Relaxed point defects in CdSiSb2 (I-42d)

Each is one defect in a periodic cell, named by the atoms that it adds and removes. Nearby atoms may have rearranged, and its site needn't be the most stable one. Unless it was free, the lattice is the bulk crystal's, which may come from another functional.

One interstitial Sb atom (Cd12Sb25Si12, charge +3), relaxed in r2SCAN:
49
Lattice="-9.521 3.1737 -6.0222 -3.1737 9.521 6.0222 3.1737 9.521 -6.0222" pbc="T T T"
Cd -6.177 9.792 -8.858
Sb -7.753 13.969 -7.694
Sb -8.03 7.741 -7.422
Sb -4.574 11.381 -7.38
Cd -9.374 15.527 -6.196
Si -6.337 6.354 -6.007
Si -6.301 12.696 -5.983
Si -0.045 12.657 -6.016
Cd -3.121 9.474 -5.891
Sb 1.333 7.955 -4.615
Sb -7.769 17.403 -4.6
Sb -7.77 4.793 -4.513
Sb -4.97 7.947 -4.485
Sb -7.732 11.123 -4.513
Sb -4.947 14.354 -4.518
Sb -1.404 11.109 -4.439
Cd -9.491 6.454 -3.065
Si -6.33 3.221 -3.048
Cd -3.205 6.388 -2.984
Si -6.374 9.529 -3.001
Si -0.028 9.48 -2.99
Cd -9.441 12.705 -2.995
Cd -3.244 12.693 -3.006
Si -6.413 15.834 -2.994
Sb -11.116 10.949 -1.58
Sb -1.598 14.482 -1.558
Sb -4.851 17.342 -1.577
Sb -4.736 4.572 -1.516
Sb -7.943 8.12 -1.482
Sb -1.615 8.117 -1.483
Sb -4.793 10.935 -1.504
Sb -1.685 1.654 -1.44
Sb -7.941 14.454 -1.448
Si -9.565 9.569 -0.077
Si -3.301 15.899 -0.118
Cd -6.32 6.346 -0.04
Si -3.22 9.522 -0.037
Cd -12.615 12.688 -0.01
Cd -6.359 12.652 0.02
Cd -0.056 6.439 0.084
Sb -1.796 4.742 1.468
Sb -4.605 7.944 1.488
Sb -8.185 11.105 1.482
Sb -4.634 14.293 1.524
Sb -1.297 14.291 1.533
Sb -1.823 11.05 1.571
Si -3.159 6.361 2.937
Cd -6.395 9.533 2.93
Si -3.29 12.62 3.099
